Relaxed surfaces of CrPt4Ga2 (Ibam)

Miller indices refer to the conventional cell with roughly a = 6.6 Å, b = 11.7 Å, c = 5.4 Å. A slab's termination, or an adsorbate's site, needn't be the most stable one. Unless it was free, the lattice is the bulk crystal's, which may come from another functional.

A (110) slab with H added as an adsorbate (4 Cr, 8 Ga, 1 H and 16 Pt atoms), relaxed in RPBE with the first 19 atoms held:
29
Lattice="5.5077 0 0 2.7539 6.8547 0 0 0 25.1076" pbc="T T F"
Ga 5.508 0.364 5.98
Pt 5.508 6.771 6.251
Pt 1.397 2.301 7.026
Pt 4.111 2.301 7.027
Pt 2.754 4.924 7.043
Ga 5.508 4.45 7.285
Cr 4.082 6.83 8.415
Cr 6.933 6.83 8.415
Ga 2.754 2.348 9.272
Pt 4.131 4.509 9.694
Pt 6.885 4.509 9.694
Pt 5.508 1.855 9.777
Pt 2.754 0.25 10.684
Ga 2.754 6.417 10.846
Ga 5.508 3.755 11.761
Pt 2.754 3.068 11.924
Pt 5.508 1.462 12.831
Pt 4.131 5.663 12.914
Pt 6.885 5.663 12.914
Ga 2.756 0.976 13.359
Cr 4.194 3.349 14.191
Cr 6.822 3.349 14.189
Ga 2.752 5.724 15.285
Pt 1.376 1.007 15.622
Pt 4.13 1.011 15.629
Pt 5.507 5.234 15.601
Pt 2.749 3.449 16.349
H 2.753 0.136 16.492
Ga 5.509 2.958 16.634

A (110) slab with OH added as an adsorbate (4 Cr, 8 Ga, 1 H, 1 O and 16 Pt atoms), relaxed in RPBE with the first 19 atoms held:
30
Lattice="5.5077 0 0 2.7539 6.8547 0 0 0 25.1076" pbc="T T F"
Ga 5.508 0.364 5.98
Pt 5.508 6.771 6.251
Pt 1.397 2.301 7.026
Pt 4.111 2.301 7.027
Pt 2.754 4.924 7.043
Ga 5.508 4.45 7.285
Cr 4.082 6.83 8.415
Cr 6.933 6.83 8.415
Ga 2.754 2.348 9.272
Pt 4.131 4.509 9.694
Pt 6.885 4.509 9.694
Pt 5.508 1.855 9.777
Pt 2.754 0.25 10.684
Ga 2.754 6.417 10.846
Ga 5.508 3.755 11.761
Pt 2.754 3.068 11.924
Pt 5.508 1.462 12.831
Pt 4.131 5.663 12.914
Pt 6.885 5.663 12.914
Ga 2.754 0.967 13.351
Cr 4.202 3.327 14.213
Cr 6.811 3.33 14.214
Ga 2.754 5.763 15.294
Pt 1.399 1.048 15.588
Pt 4.109 1.043 15.59
Pt 5.503 5.249 15.559
Pt 2.754 3.466 16.319
Ga 5.504 2.981 16.778
O 5.503 3.043 18.612
H 5.48 2.152 19.001

A (110) slab (4 Cr, 8 Ga and 16 Pt atoms), relaxed in RPBE with the first 19 atoms held:
28
Lattice="5.5077 0 0 2.7539 6.8547 0 0 0 25.1076" pbc="T T F"
Ga 5.508 0.364 5.98
Pt 5.508 6.771 6.251
Pt 1.397 2.301 7.026
Pt 4.111 2.301 7.027
Pt 2.754 4.924 7.043
Ga 5.508 4.45 7.285
Cr 4.082 6.83 8.415
Cr 6.933 6.83 8.415
Ga 2.754 2.348 9.272
Pt 4.131 4.509 9.694
Pt 6.885 4.509 9.694
Pt 5.508 1.855 9.777
Pt 2.754 0.25 10.684
Ga 2.754 6.417 10.846
Ga 5.508 3.755 11.761
Pt 2.754 3.068 11.924
Pt 5.508 1.462 12.831
Pt 4.131 5.663 12.914
Pt 6.885 5.663 12.914
Ga 2.755 0.968 13.374
Cr 4.184 3.34 14.198
Cr 6.83 3.341 14.196
Ga 2.752 5.744 15.322
Pt 1.397 1.038 15.621
Pt 4.11 1.037 15.624
Pt 5.507 5.276 15.554
Pt 2.75 3.425 16.362
Ga 5.509 2.994 16.637
